Relaxed surfaces of Nb5Si3 (I4/mcm)

Miller indices refer to the conventional cell with roughly a = 10.0 Å, c = 5.1 Å. A slab's termination, or an adsorbate's site, needn't be the most stable one. Unless it was free, the lattice is the bulk crystal's, which may come from another functional.

A (001) slab with Cl added as an adsorbate (1 Cl, 40 Nb and 24 Si atoms), relaxed in r2SCAN with the first 32 atoms held:
65
Lattice="10.0497 0 0 0 10.0497 0 0 0 23.6409" pbc="T T F"
Si 3.326 1.699 6.141
Si 8.351 3.326 6.141
Si 1.699 6.723 6.141
Si 6.723 8.351 6.141
Nb 7.809 0.714 6.334
Nb 0.714 2.241 6.334
Nb 5.739 2.784 6.334
Nb 2.784 4.311 6.334
Nb 7.266 5.739 6.334
Nb 4.311 7.266 6.334
Nb 9.336 7.809 6.334
Nb 2.241 9.336 6.334
Nb 5.025 0 7.17
Nb 0 5.025 7.17
Si 0 0 7.358
Si 5.025 5.025 7.358
Nb 2.2 0.765 8.672
Si 6.678 1.653 8.672
Nb 9.285 2.2 8.672
Nb 4.26 2.824 8.672
Si 1.653 3.372 8.672
Nb 7.225 4.26 8.672
Nb 2.824 5.79 8.672
Si 8.397 6.678 8.672
Nb 5.79 7.225 8.672
Nb 0.765 7.849 8.672
Si 3.372 8.397 8.672
Nb 7.849 9.285 8.672
Si 0 0 9.938
Nb 5.025 0 9.938
Nb 0 5.025 9.938
Si 5.025 5.025 9.938
Nb 7.847 0.767 11.2
Si 3.388 1.637 11.224
Nb 0.769 2.201 11.203
Nb 5.791 2.823 11.201
Si 8.409 3.384 11.231
Nb 2.824 4.256 11.203
Nb 7.225 5.793 11.203
Si 1.64 6.665 11.231
Nb 4.258 7.228 11.2
Nb 9.281 7.85 11.203
Si 6.662 8.413 11.225
Nb 2.202 9.283 11.201
Si 0 0.001 12.472
Nb 5.025 0 12.537
Nb 0 5.024 12.506
Si 5.024 5.025 12.472
Si 6.743 1.717 13.632
Si 1.71 3.314 13.636
Si 8.342 6.733 13.639
Si 3.308 8.332 13.632
Nb 2.244 0.687 13.685
Nb 9.366 2.248 13.694
Nb 4.338 2.78 13.685
Nb 7.271 4.34 13.693
Nb 2.777 5.709 13.694
Nb 5.714 7.27 13.685
Nb 0.684 7.803 13.693
Nb 7.805 9.36 13.685
Si 0 0 14.907
Si 5.025 5.025 14.907
Nb 0.004 5.021 15.042
Nb 5.028 10.047 14.99
Cl 0.024 5.001 17.367

A (101) slab with Cl added as an adsorbate (1 Cl, 20 Nb and 12 Si atoms), relaxed in r2SCAN with the first 16 atoms held:
33
Lattice="7.5437 0 0 0.8496 7.4957 0 0 0 23.1353" pbc="T T F"
Nb 3.687 0.233 6.444
Si 1.249 1.078 6.81
Si 0.562 4.921 6.771
Nb 5.52 5.091 6.831
Nb 2.681 3.269 6.966
Nb 7.262 7.381 7.213
Si 5.082 2.24 7.3
Nb 2.666 6.136 7.763
Nb 7.454 2.819 8.282
Si 5.041 6.664 8.874
Nb 2.827 1.466 9.043
Nb 4.614 4.094 9.097
Si 0.454 0.365 9.189
Nb 7.448 5.593 9.373
Si 2.001 3.959 9.619
Nb 5.595 1.201 9.93
Nb 2.806 6.299 10.704
Si 6.4 3.537 11.026
Nb 0.94 1.9 11.252
Si 7.939 7.128 11.439
Nb 3.779 3.403 11.528
Nb 5.56 6.031 11.607
Si 3.343 0.835 11.786
Nb 0.951 4.682 12.347
Nb 5.751 1.348 12.874
Si 3.332 5.274 13.327
Nb 1.136 0.115 13.411
Nb 5.725 4.224 13.712
Nb 2.812 2.475 13.796
Si 0.303 2.585 13.833
Si 7.163 6.393 13.834
Nb 4.756 7.242 14.212
Cl 4.705 1.99 15.355

A (101) slab with Cl added as an adsorbate (1 Cl, 20 Nb and 12 Si atoms), relaxed in r2SCAN with the first 16 atoms held:
33
Lattice="7.5437 0 0 0.8496 7.4957 0 0 0 23.1353" pbc="T T F"
Nb 3.687 0.233 6.444
Si 1.249 1.078 6.81
Si 0.562 4.921 6.771
Nb 5.52 5.091 6.831
Nb 2.681 3.269 6.966
Nb 7.262 7.381 7.213
Si 5.082 2.24 7.3
Nb 2.666 6.136 7.763
Nb 7.454 2.819 8.282
Si 5.041 6.664 8.874
Nb 2.827 1.466 9.043
Nb 4.614 4.094 9.097
Si 0.454 0.365 9.189
Nb 7.448 5.593 9.373
Si 2.001 3.959 9.619
Nb 5.595 1.201 9.93
Nb 2.809 6.296 10.686
Si 6.403 3.543 11.008
Nb 0.943 1.906 11.261
Si 7.939 7.124 11.434
Nb 3.79 3.397 11.549
Nb 5.561 6.025 11.574
Si 3.326 0.828 11.813
Nb 0.965 4.671 12.357
Nb 5.716 1.352 12.828
Si 3.364 5.301 13.321
Nb 1.118 0.091 13.393
Nb 5.753 4.272 13.648
Si 7.135 6.44 13.797
Nb 2.814 2.451 13.862
Si 7.799 2.551 13.855
Nb 4.737 7.321 14.316
Cl 3.631 1.468 16.121

A (101) slab with Cl added as an adsorbate (1 Cl, 20 Nb and 12 Si atoms), relaxed in r2SCAN with the first 16 atoms held:
33
Lattice="7.5437 0 0 0.8496 7.4957 0 0 0 23.1353" pbc="T T F"
Nb 3.687 0.233 6.444
Si 1.249 1.078 6.81
Si 0.562 4.921 6.771
Nb 5.52 5.091 6.831
Nb 2.681 3.269 6.966
Nb 7.262 7.381 7.213
Si 5.082 2.24 7.3
Nb 2.666 6.136 7.763
Nb 7.454 2.819 8.282
Si 5.041 6.664 8.874
Nb 2.827 1.466 9.043
Nb 4.614 4.094 9.097
Si 0.454 0.365 9.189
Nb 7.448 5.593 9.373
Si 2.001 3.959 9.619
Nb 5.595 1.201 9.93
Nb 2.796 6.299 10.707
Si 6.393 3.525 11.014
Nb 0.954 1.905 11.262
Si 7.933 7.144 11.442
Nb 3.784 3.377 11.525
Nb 5.566 6.007 11.577
Si 3.34 0.824 11.815
Nb 0.948 4.679 12.323
Nb 5.726 1.352 12.886
Si 3.301 5.243 13.298
Nb 1.106 0.123 13.444
Nb 5.682 4.234 13.656
Si 7.798 2.623 13.8
Si 7.158 6.408 13.831
Nb 2.832 2.466 13.864
Nb 4.746 7.166 14.219
Cl 2.348 0.735 15.808

A (001) slab (30 Nb and 18 Si atoms), relaxed in RPBE with the first 28 atoms held:
48
Lattice="10.1169 0 0 0 10.1169 0 0 0 21.1691" pbc="T T F"
Si 6.766 1.707 6.127
Si 1.707 3.351 6.127
Si 8.41 6.766 6.127
Si 3.351 8.41 6.127
Nb 2.244 0.729 6.328
Nb 9.388 2.244 6.328
Nb 4.329 2.815 6.328
Nb 7.302 4.329 6.328
Nb 2.815 5.788 6.328
Nb 5.788 7.302 6.328
Nb 0.729 7.873 6.328
Nb 7.873 9.388 6.328
Nb 5.058 0 7.15
Nb 0 5.058 7.15
Si 0 0 7.378
Si 5.058 5.058 7.378
Nb 7.899 0.77 8.696
Si 3.394 1.665 8.696
Nb 0.77 2.218 8.696
Nb 5.828 2.841 8.696
Si 8.452 3.394 8.696
Nb 2.841 4.289 8.696
Nb 7.276 5.828 8.696
Si 1.665 6.723 8.696
Nb 4.289 7.276 8.696
Nb 9.347 7.899 8.696
Si 6.723 8.452 8.696
Nb 2.218 9.347 8.696
Si 0 0 9.945
Si 5.058 5.058 9.945
Nb 5.058 0 9.966
Nb 0 5.058 9.966
Si 6.764 1.705 11.143
Si 1.705 3.353 11.143
Si 8.412 6.764 11.143
Si 3.353 8.412 11.143
Nb 2.254 0.707 11.199
Nb 9.41 2.254 11.199
Nb 4.352 2.804 11.199
Nb 7.313 4.352 11.199
Nb 2.804 5.765 11.199
Nb 5.765 7.313 11.199
Nb 0.707 7.862 11.199
Nb 7.862 9.41 11.199
Si 0 0 12.428
Si 5.058 5.058 12.428
Nb 5.058 0 12.468
Nb 0 5.058 12.468

A (001) slab (30 Nb and 18 Si atoms), relaxed in RPBE with the first 20 atoms held:
48
Lattice="10.1169 0 0 0 10.1169 0 0 0 21.1691" pbc="T T F"
Si 0 0 6.228
Nb 5.058 0 6.196
Nb 0 5.058 6.196
Si 5.058 5.058 6.228
Nb 2.257 0.706 7.464
Si 6.765 1.707 7.524
Nb 9.411 2.257 7.464
Nb 4.353 2.802 7.464
Si 1.707 3.352 7.524
Nb 7.315 4.353 7.464
Nb 2.802 5.764 7.464
Si 8.41 6.765 7.524
Nb 5.764 7.315 7.464
Nb 0.706 7.86 7.464
Si 3.352 8.41 7.524
Nb 7.86 9.411 7.464
Si 0 0 8.696
Nb 5.058 0 8.696
Nb 0 5.058 8.696
Si 5.058 5.058 8.696
Nb 7.926 0.773 9.955
Si 3.43 1.628 9.996
Nb 0.773 2.191 9.955
Nb 5.832 2.867 9.955
Si 8.489 3.43 9.996
Nb 2.867 4.285 9.955
Nb 7.25 5.832 9.955
Si 1.628 6.687 9.996
Nb 4.285 7.25 9.955
Nb 9.344 7.926 9.955
Si 6.687 8.489 9.996
Nb 2.191 9.344 9.955
Si 0 0 11.293
Si 5.058 5.058 11.293
Nb 5.058 0 11.532
Nb 0 5.058 11.532
Nb 2.242 0.725 12.334
Nb 9.392 2.242 12.334
Nb 4.334 2.817 12.334
Nb 7.3 4.334 12.334
Nb 2.817 5.783 12.334
Nb 5.783 7.3 12.334
Nb 0.725 7.875 12.334
Nb 7.875 9.392 12.334
Si 6.771 1.712 12.536
Si 1.712 3.346 12.536
Si 8.405 6.771 12.536
Si 3.346 8.405 12.536

A (001) slab with N added as an adsorbate (1 N, 30 Nb and 18 Si atoms), relaxed in RPBE with the first 28 atoms held:
49
Lattice="10.1169 0 0 0 10.1169 0 0 0 21.1691" pbc="T T F"
Si 6.766 1.707 6.127
Si 1.707 3.351 6.127
Si 8.41 6.766 6.127
Si 3.351 8.41 6.127
Nb 2.244 0.729 6.328
Nb 9.388 2.244 6.328
Nb 4.329 2.815 6.328
Nb 7.302 4.329 6.328
Nb 2.815 5.788 6.328
Nb 5.788 7.302 6.328
Nb 0.729 7.873 6.328
Nb 7.873 9.388 6.328
Nb 5.058 0 7.15
Nb 0 5.058 7.15
Si 0 0 7.378
Si 5.058 5.058 7.378
Nb 7.899 0.77 8.696
Si 3.394 1.665 8.696
Nb 0.77 2.218 8.696
Nb 5.828 2.841 8.696
Si 8.452 3.394 8.696
Nb 2.841 4.289 8.696
Nb 7.276 5.828 8.696
Si 1.665 6.723 8.696
Nb 4.289 7.276 8.696
Nb 9.347 7.899 8.696
Si 6.723 8.452 8.696
Nb 2.218 9.347 8.696
Si 10.111 0.019 9.946
Si 5.078 5.052 9.946
Nb 0.017 5.075 9.958
Nb 5.051 10.11 9.951
Si 6.738 1.679 11.06
Nb 2.836 5.805 11.141
Nb 0.747 7.895 11.141
Nb 2.251 0.717 11.194
Nb 4.335 2.808 11.189
Si 1.69 3.376 11.191
Si 8.434 6.749 11.191
Nb 5.776 7.309 11.194
Si 3.373 8.431 11.168
Nb 7.866 9.393 11.189
Nb 9.376 2.246 11.355
Nb 7.305 4.317 11.355
Si 5.019 5.06 12.433
Si 0.002 10.078 12.433
Nb 5.079 0.02 12.457
Nb 10.058 5 12.555
N 8.713 3.655 12.728

A (001) slab with N added as an adsorbate (1 N, 30 Nb and 18 Si atoms), relaxed in RPBE with the first 20 atoms held:
49
Lattice="10.1169 0 0 0 10.1169 0 0 0 21.1691" pbc="T T F"
Si 0 0 6.228
Nb 5.058 0 6.196
Nb 0 5.058 6.196
Si 5.058 5.058 6.228
Nb 2.257 0.706 7.464
Si 6.765 1.707 7.524
Nb 9.411 2.257 7.464
Nb 4.353 2.802 7.464
Si 1.707 3.352 7.524
Nb 7.315 4.353 7.464
Nb 2.802 5.764 7.464
Si 8.41 6.765 7.524
Nb 5.764 7.315 7.464
Nb 0.706 7.86 7.464
Si 3.352 8.41 7.524
Nb 7.86 9.411 7.464
Si 0 0 8.696
Nb 5.058 0 8.696
Nb 0 5.058 8.696
Si 5.058 5.058 8.696
Nb 7.925 0.77 9.973
Si 3.439 1.624 10.042
Nb 0.77 2.192 9.973
Nb 5.835 2.848 9.956
Si 8.493 3.439 10.042
Nb 2.848 4.282 9.956
Nb 7.269 5.835 9.957
Si 1.624 6.678 10.042
Nb 4.282 7.269 9.956
Nb 9.347 7.925 9.973
Si 6.678 8.493 10.042
Nb 2.192 9.347 9.973
Si 5.058 5.058 11.072
Si 0 0 11.312
Nb 5.058 0 11.559
Nb 0 5.058 11.559
Nb 2.251 0.707 12.362
Nb 9.41 2.251 12.362
Nb 4.393 2.974 12.415
Nb 7.143 4.393 12.415
Nb 2.974 5.724 12.415
Nb 5.724 7.143 12.415
Nb 0.707 7.866 12.362
Nb 7.866 9.41 12.362
Si 6.777 1.746 12.485
Si 1.746 3.339 12.485
Si 8.371 6.777 12.486
Si 3.34 8.37 12.486
N 5.059 5.059 13.018

A (101) slab (20 Nb and 12 Si atoms), relaxed in RPBE:
32
Lattice="7.5965 0 0 0.8598 7.5477 0 0 0 23.21" pbc="T T F"
Nb 3.712 0.232 7.693
Si 0.571 4.96 8.028
Si 1.257 1.092 8.054
Nb 5.564 5.132 8.096
Nb 2.698 3.297 8.229
Nb 7.319 7.437 8.475
Si 5.115 2.251 8.574
Nb 2.692 6.187 9.026
Nb 7.51 2.839 9.554
Si 5.081 6.717 10.151
Nb 2.85 1.48 10.317
Nb 4.649 4.126 10.375
Si 0.458 0.371 10.467
Nb 7.503 5.632 10.65
Si 2.013 3.986 10.904
Nb 5.634 1.212 11.221
Nb 2.822 6.336 11.989
Si 6.443 3.562 12.306
Nb 0.954 1.916 12.56
Si 7.999 7.177 12.743
Nb 3.808 3.422 12.835
Nb 5.607 6.067 12.893
Si 3.376 0.83 13.059
Nb 0.946 4.708 13.656
Nb 5.764 1.36 14.184
Si 3.342 5.297 14.636
Nb 1.138 0.111 14.735
Nb 5.759 4.251 14.981
Nb 2.893 2.416 15.114
Si 7.885 2.588 15.182
Si 7.199 6.455 15.156
Nb 4.744 7.316 15.517

A (101) slab with N added as an adsorbate (1 N, 20 Nb and 12 Si atoms), relaxed in RPBE with the first 18 atoms held:
33
Lattice="7.5965 0 0 0.8598 7.5477 0 0 0 23.21" pbc="T T F"
Nb 3.712 0.232 6.443
Si 1.257 1.092 6.804
Si 0.571 4.96 6.778
Nb 5.564 5.132 6.846
Nb 2.698 3.297 6.979
Nb 7.319 7.437 7.225
Si 5.115 2.251 7.324
Nb 2.692 6.187 7.776
Nb 7.51 2.839 8.304
Si 5.081 6.717 8.901
Nb 2.85 1.48 9.067
Nb 4.649 4.126 9.125
Si 0.458 0.371 9.217
Nb 7.503 5.632 9.4
Si 2.013 3.986 9.654
Nb 5.634 1.212 9.971
Nb 2.822 6.336 10.739
Si 6.443 3.562 11.056
Nb 0.965 1.916 11.309
Si 8.005 7.198 11.517
Nb 3.809 3.398 11.569
Nb 5.612 6.045 11.616
Si 3.367 0.816 11.836
Nb 0.941 4.716 12.345
Nb 5.742 1.361 12.939
Si 3.293 5.273 13.348
Nb 1.09 0.135 13.657
Nb 5.679 4.207 13.714
Si 7.825 2.675 13.804
Si 7.198 6.424 13.902
Nb 2.858 2.44 13.955
Nb 4.732 7.188 14.27
N 2.509 0.804 15.066

A (101) slab with N added as an adsorbate (1 N, 20 Nb and 12 Si atoms), relaxed in RPBE with the first 18 atoms held:
33
Lattice="7.5965 0 0 0.8598 7.5477 0 0 0 23.21" pbc="T T F"
Nb 3.712 0.232 6.443
Si 1.257 1.092 6.804
Si 0.571 4.96 6.778
Nb 5.564 5.132 6.846
Nb 2.698 3.297 6.979
Nb 7.319 7.437 7.225
Si 5.115 2.251 7.324
Nb 2.692 6.187 7.776
Nb 7.51 2.839 8.304
Si 5.081 6.717 8.901
Nb 2.85 1.48 9.067
Nb 4.649 4.126 9.125
Si 0.458 0.371 9.217
Nb 7.503 5.632 9.4
Si 2.013 3.986 9.654
Nb 5.634 1.212 9.971
Nb 2.822 6.336 10.739
Si 6.443 3.562 11.056
Nb 0.944 1.914 11.319
Nb 3.807 3.414 11.548
Si 7.988 7.181 11.504
Nb 5.595 6.038 11.631
Si 3.364 0.821 11.829
Nb 0.921 4.712 12.393
Nb 5.768 1.368 12.986
Si 3.343 5.292 13.386
Nb 1.141 0.105 13.492
Nb 5.764 4.211 13.757
Nb 2.898 2.513 13.896
Si 0.301 2.584 13.937
Si 7.204 6.411 13.897
Nb 4.804 7.309 14.365
N 4.412 1.624 14.793

A (001) slab with CO added as an adsorbate (1 C, 40 Nb, 1 O and 24 Si atoms), relaxed in r2SCAN with the first 32 atoms held:
66
Lattice="10.0497 0 0 0 10.0497 0 0 0 23.6409" pbc="T T F"
Si 0 0 6.234
Nb 5.025 0 6.201
Nb 0 5.025 6.201
Si 5.025 5.025 6.234
Nb 2.247 0.69 7.46
Si 6.733 1.709 7.523
Nb 9.36 2.247 7.46
Nb 4.335 2.777 7.46
Si 1.709 3.316 7.523
Nb 7.272 4.335 7.46
Nb 2.777 5.714 7.46
Si 8.341 6.733 7.523
Nb 5.714 7.272 7.46
Nb 0.69 7.802 7.46
Si 3.316 8.341 7.523
Nb 7.802 9.36 7.46
Si 0 0 8.672
Nb 5.025 0 8.672
Nb 0 5.025 8.672
Si 5.025 5.025 8.672
Nb 7.849 0.765 9.938
Si 3.372 1.653 9.938
Nb 0.765 2.2 9.938
Nb 5.79 2.824 9.938
Si 8.397 3.372 9.938
Nb 2.824 4.26 9.938
Nb 7.225 5.79 9.938
Si 1.653 6.678 9.938
Nb 4.26 7.225 9.938
Nb 9.285 7.849 9.938
Si 6.678 8.397 9.938
Nb 2.2 9.285 9.938
Si 5.026 5.023 11.211
Si -0.001 10.049 11.155
Nb 5.027 0.003 11.263
Nb 0 5.027 11.262
Nb 2.189 0.793 12.43
Nb 9.267 2.186 12.429
Nb 0.79 7.867 12.428
Nb 7.856 9.263 12.443
Si 6.642 1.613 12.543
Nb 4.257 2.854 12.466
Nb 7.204 4.257 12.469
Nb 2.853 5.8 12.467
Nb 5.794 7.199 12.455
Si 3.415 8.447 12.542
Si 1.609 3.418 12.552
Si 8.446 6.646 12.56
Si 0.001 10.046 13.563
Si 5.03 5.025 13.788
Nb 5.037 0.011 14.021
Nb 10.048 5.031 14.034
Nb 5.731 2.792 14.829
Nb 2.793 4.363 14.836
Nb 7.266 5.701 14.834
Nb 4.306 7.253 14.823
Nb 7.975 0.667 14.919
Si 3.307 1.729 14.93
Nb 0.677 2.111 14.853
Nb 9.384 7.949 14.898
Si 6.713 8.291 14.879
Nb 2.111 9.395 14.873
Si 8.346 3.285 14.965
Si 1.697 6.769 14.966
C 0.119 0.071 15.683
O 9.145 9.573 16.38

A (001) slab with CO added as an adsorbate (1 C, 40 Nb, 1 O and 24 Si atoms), relaxed in r2SCAN with the first 32 atoms held:
66
Lattice="10.0497 0 0 0 10.0497 0 0 0 23.6409" pbc="T T F"
Si 3.326 1.699 6.141
Si 8.351 3.326 6.141
Si 1.699 6.723 6.141
Si 6.723 8.351 6.141
Nb 7.809 0.714 6.334
Nb 0.714 2.241 6.334
Nb 5.739 2.784 6.334
Nb 2.784 4.311 6.334
Nb 7.266 5.739 6.334
Nb 4.311 7.266 6.334
Nb 9.336 7.809 6.334
Nb 2.241 9.336 6.334
Nb 5.025 0 7.17
Nb 0 5.025 7.17
Si 0 0 7.358
Si 5.025 5.025 7.358
Nb 2.2 0.765 8.672
Si 6.678 1.653 8.672
Nb 9.285 2.2 8.672
Nb 4.26 2.824 8.672
Si 1.653 3.372 8.672
Nb 7.225 4.26 8.672
Nb 2.824 5.79 8.672
Si 8.397 6.678 8.672
Nb 5.79 7.225 8.672
Nb 0.765 7.849 8.672
Si 3.372 8.397 8.672
Nb 7.849 9.285 8.672
Si 0 0 9.938
Nb 5.025 0 9.938
Nb 0 5.025 9.938
Si 5.025 5.025 9.938
Nb 7.843 0.769 11.199
Si 3.392 1.637 11.219
Nb 0.775 2.213 11.191
Nb 5.796 2.823 11.195
Nb 2.813 4.265 11.2
Nb 7.233 5.78 11.216
Si 1.633 6.667 11.223
Nb 4.255 7.226 11.199
Nb 9.28 7.851 11.21
Si 6.664 8.407 11.222
Nb 2.198 9.284 11.2
Si 8.417 3.382 11.252
Si 10.044 0.035 12.484
Nb 0 5.038 12.532
Si 5.016 5.022 12.467
Nb 5.017 10.044 12.538
Si 6.711 1.712 13.62
Si 1.708 3.326 13.62
Si 3.308 8.332 13.628
Nb 2.255 0.691 13.696
Nb 4.316 2.783 13.695
Nb 7.231 4.335 13.737
Nb 2.784 5.724 13.696
Si 8.334 6.727 13.658
Nb 5.713 7.258 13.669
Nb 0.686 7.829 13.677
Nb 7.808 9.362 13.66
Nb 9.305 2.284 13.843
Si 5 5.04 14.919
Si 0 10.032 14.919
Nb 4.862 0.148 14.989
Nb 9.982 5.068 15.08
C 9.244 3.119 15.71
O 9.352 3.75 16.761

A (101) slab with CO added as an adsorbate (1 C, 20 Nb, 1 O and 12 Si atoms), relaxed in r2SCAN with the first 16 atoms held:
34
Lattice="7.5437 0 0 0.8496 7.4957 0 0 0 23.1353" pbc="T T F"
Nb 3.687 0.233 6.444
Si 1.249 1.078 6.81
Si 0.562 4.921 6.771
Nb 5.52 5.091 6.831
Nb 2.681 3.269 6.966
Nb 7.262 7.381 7.213
Si 5.082 2.24 7.3
Nb 2.666 6.136 7.763
Nb 7.454 2.819 8.282
Si 5.041 6.664 8.874
Nb 2.827 1.466 9.043
Nb 4.614 4.094 9.097
Si 0.454 0.365 9.189
Nb 7.448 5.593 9.373
Si 2.001 3.959 9.619
Nb 5.595 1.201 9.93
Nb 2.818 6.288 10.697
Si 6.387 3.52 11.041
Nb 0.935 1.896 11.262
Si 7.941 7.109 11.439
Nb 3.778 3.396 11.528
Nb 5.548 6.009 11.581
Si 3.336 0.831 11.808
Nb 0.934 4.652 12.339
Nb 5.759 1.315 12.874
Si 3.327 5.306 13.287
Nb 1.121 0.101 13.418
Nb 5.671 4.146 13.769
Si 7.146 6.335 13.803
Nb 2.857 2.512 13.871
Si 0.299 2.555 13.866
Nb 4.791 7.3 14.309
C 4.483 1.611 14.996
O 4.523 2.891 15.274

A (101) slab with CO added as an adsorbate (1 C, 20 Nb, 1 O and 12 Si atoms), relaxed in r2SCAN with the first 16 atoms held:
34
Lattice="7.5437 0 0 0.8496 7.4957 0 0 0 23.1353" pbc="T T F"
Nb 3.687 0.233 6.444
Si 1.249 1.078 6.81
Si 0.562 4.921 6.771
Nb 5.52 5.091 6.831
Nb 2.681 3.269 6.966
Nb 7.262 7.381 7.213
Si 5.082 2.24 7.3
Nb 2.666 6.136 7.763
Nb 7.454 2.819 8.282
Si 5.041 6.664 8.874
Nb 2.827 1.466 9.043
Nb 4.614 4.094 9.097
Si 0.454 0.365 9.189
Nb 7.448 5.593 9.373
Si 2.001 3.959 9.619
Nb 5.595 1.201 9.93
Nb 2.813 6.293 10.693
Si 6.387 3.535 11.046
Nb 0.957 1.897 11.266
Si 7.942 7.116 11.44
Nb 3.778 3.394 11.507
Nb 5.567 6.039 11.551
Si 3.347 0.828 11.815
Nb 0.96 4.664 12.333
Nb 5.76 1.361 12.861
Si 3.37 5.314 13.279
Nb 1.106 0.076 13.419
Si 0.359 2.554 13.847
Nb 5.631 4.035 13.834
Si 7.107 6.355 13.8
Nb 2.921 2.468 13.868
Nb 4.763 7.323 14.305
C 4.828 2.526 14.939
O 4.162 1.56 15.544

A (101) slab with Nb3Si5 beyond the crystal's formula (23 Nb and 17 Si atoms), relaxed in r2SCAN:
40
Lattice="7.5437 0 0 0.8496 7.4957 0 0 0 25.3962" pbc="T T F"
Si 1.478 4.378 7.931
Si 5.835 0.723 8.012
Si 2.043 1.918 8.074
Nb 6.579 5.617 8.106
Nb 4.418 2.985 8.188
Nb 1.52 7.115 8.445
Si 3.649 5.497 8.58
Nb 7.238 2.731 9.013
Nb 3.652 0.314 9.513
Si 8.076 4.989 10.234
Nb 2.677 3.394 10.321
Nb 5.483 4.901 10.346
Si 1.29 1.166 10.418
Nb 7.279 7.488 10.596
Si 5.048 2.282 10.811
Nb 2.673 6.173 11.215
Nb 7.434 2.845 11.932
Si 5.069 6.702 12.276
Nb 2.856 1.489 12.533
Si 0.446 0.356 12.698
Nb 4.627 4.121 12.698
Nb 7.442 5.584 12.863
Si 2.013 3.972 13.12
Nb 5.578 1.189 13.465
Nb 2.808 6.294 14.182
Si 6.407 3.495 14.585
Nb 0.982 1.865 14.8
Si 7.939 7.104 14.978
Nb 3.756 3.358 15.051
Nb 5.569 5.977 15.075
Si 3.376 0.792 15.162
Nb 0.976 4.661 15.883
Nb 5.714 1.37 16.383
Si 3.37 5.248 16.816
Nb 1.152 0.05 16.952
Nb 5.78 4.201 17.208
Nb 2.92 2.35 17.291
Si 7.107 6.44 17.322
Si 0.323 2.538 17.384
Si 4.727 7.279 17.465

A (101) slab with Si2 beyond the crystal's formula (60 Nb and 38 Si atoms), relaxed in r2SCAN:
98
Lattice="7.5437 0 0 -1.6993 14.9914 0 0 0 29.8331" pbc="T T F"
Si 3.212 6.165 7.712
Nb 5.562 5.452 8.615
Nb 4.798 12.881 8.761
Si 3.26 1.502 9.118
Si 2.425 9.045 9.112
Si 7.046 0.407 9.154
Nb 3.001 4.063 9.15
Nb 1.059 6.686 9.166
Si 6.233 7.891 9.173
Nb 2.301 11.631 9.151
Nb 0.135 14.231 9.299
Nb 5.605 2.628 9.546
Nb 4.773 10.137 9.569
Si 0.169 4.275 9.674
Si -0.605 11.729 9.663
Nb 3.866 7.079 10.1
Nb 2.995 14.547 10.1
Nb 1.07 1.933 10.64
Nb 0.258 9.423 10.604
Si 4.656 4.747 11.127
Si 3.812 12.253 11.207
Nb 2.046 4.876 11.433
Nb 6.782 6.365 11.411
Nb 1.211 12.364 11.422
Nb 5.927 13.873 11.388
Si 6.26 1.11 11.534
Si 5.448 8.608 11.543
Nb 3.843 2.266 11.716
Nb 3.016 9.756 11.719
Si 1.622 7.485 11.882
Si 0.766 14.971 11.914
Nb 6.78 3.609 12.308
Nb 5.947 11.088 12.309
Nb 4.009 6.916 13.018
Nb 3.161 14.416 13.033
Si 1.647 3.053 13.355
Si 0.811 10.55 13.357
Nb 0.278 0.8 13.657
Nb -0.558 8.291 13.656
Si 5.422 1.896 13.793
Nb 1.233 5.637 13.766
Si 4.582 9.385 13.795
Nb 0.391 13.125 13.781
Nb 4.031 4.166 13.939
Nb 3.194 11.666 13.932
Si 6.155 5.776 14.154
Si 5.315 13.274 14.163
Nb 3.016 1.094 14.575
Nb 2.163 8.592 14.578
Nb 6.974 3.458 15.258
Nb 6.127 10.952 15.255
Si 2.975 6.27 15.67
Si 2.135 13.768 15.679
Nb 5.959 0.386 15.894
Nb 5.096 7.879 15.902
Si 4.568 2.656 16.04
Si 3.708 10.159 16.038
Nb 0.356 6.419 16.052
Nb -0.486 13.907 16.067
Nb 2.168 3.753 16.176
Nb 1.305 11.253 16.177
Si 0.799 1.5 16.478
Si -0.064 8.994 16.477
Nb 5.129 5.128 16.8
Nb 4.282 12.628 16.815
Nb 3.209 0.944 17.525
Nb 2.343 8.456 17.524
Si -0.019 4.573 17.919
Si -0.875 12.059 17.952
Nb 6.146 2.286 18.117
Nb 5.274 9.788 18.114
Si 3.73 3.443 18.299
Si 2.842 10.936 18.291
Nb 2.363 5.671 18.446
Nb -0.464 7.18 18.411
Nb 1.508 13.179 18.422
Nb -1.3 14.668 18.4
Si 4.478 7.291 18.626
Si 3.635 14.797 18.706
Nb 1.376 2.62 19.193
Nb 0.488 10.121 19.229
Nb 5.295 4.997 19.733
Nb 4.425 12.465 19.733
Si 2.276 0.277 20.159
Si 1.352 7.815 20.17
Nb 4.385 1.924 20.287
Nb 3.517 9.407 20.264
Nb 0.611 5.313 20.534
Nb 6.989 0.49 20.683
Si 6.729 3.051 20.715
Si 2.944 4.145 20.679
Nb 5.989 7.913 20.682
Si 5.865 10.499 20.721
Si 2.057 11.653 20.66
Nb -0.312 12.858 20.667
Nb 3.493 6.663 21.072
Nb 2.728 14.092 21.218
Si 5.078 13.379 22.121

A (101) slab (25 Nb and 15 Si atoms), relaxed in r2SCAN:
40
Lattice="7.5437 0 0 0.8496 7.4957 0 0 0 25.3962" pbc="T T F"
Nb 1.517 4.371 7.684
Si 5.818 0.729 8.024
Si 2.073 1.854 8.057
Nb 6.544 5.631 8.062
Nb 4.408 3.02 8.206
Nb 1.476 7.115 8.469
Si 3.661 5.524 8.564
Nb 7.257 2.695 9.007
Nb 3.65 0.328 9.548
Si 8.066 4.995 10.111
Nb 2.647 3.379 10.292
Nb 5.471 4.894 10.342
Si 1.291 1.153 10.444
Nb 7.263 7.492 10.627
Si 5.035 2.29 10.823
Nb 2.663 6.159 11.207
Nb 7.433 2.841 11.934
Si 5.07 6.687 12.281
Nb 2.858 1.459 12.565
Si 0.447 0.354 12.698
Nb 4.631 4.116 12.698
Nb 7.471 5.579 12.831
Si 2.027 3.97 13.115
Nb 5.583 1.189 13.462
Nb 2.823 6.302 14.189
Si 6.4 3.51 14.574
Nb 0.981 1.881 14.769
Si 7.952 7.102 14.952
Nb 3.764 3.37 15.054
Nb 5.587 6.005 15.104
Si 3.371 0.803 15.285
Nb 0.962 4.664 15.848
Nb 5.747 1.347 16.39
Si 3.342 5.239 16.832
Nb 1.157 0.093 16.927
Nb 5.746 4.215 17.19
Nb 2.911 2.386 17.334
Si 7.168 6.404 17.34
Si 0.319 2.555 17.373
Nb 4.728 7.239 17.713
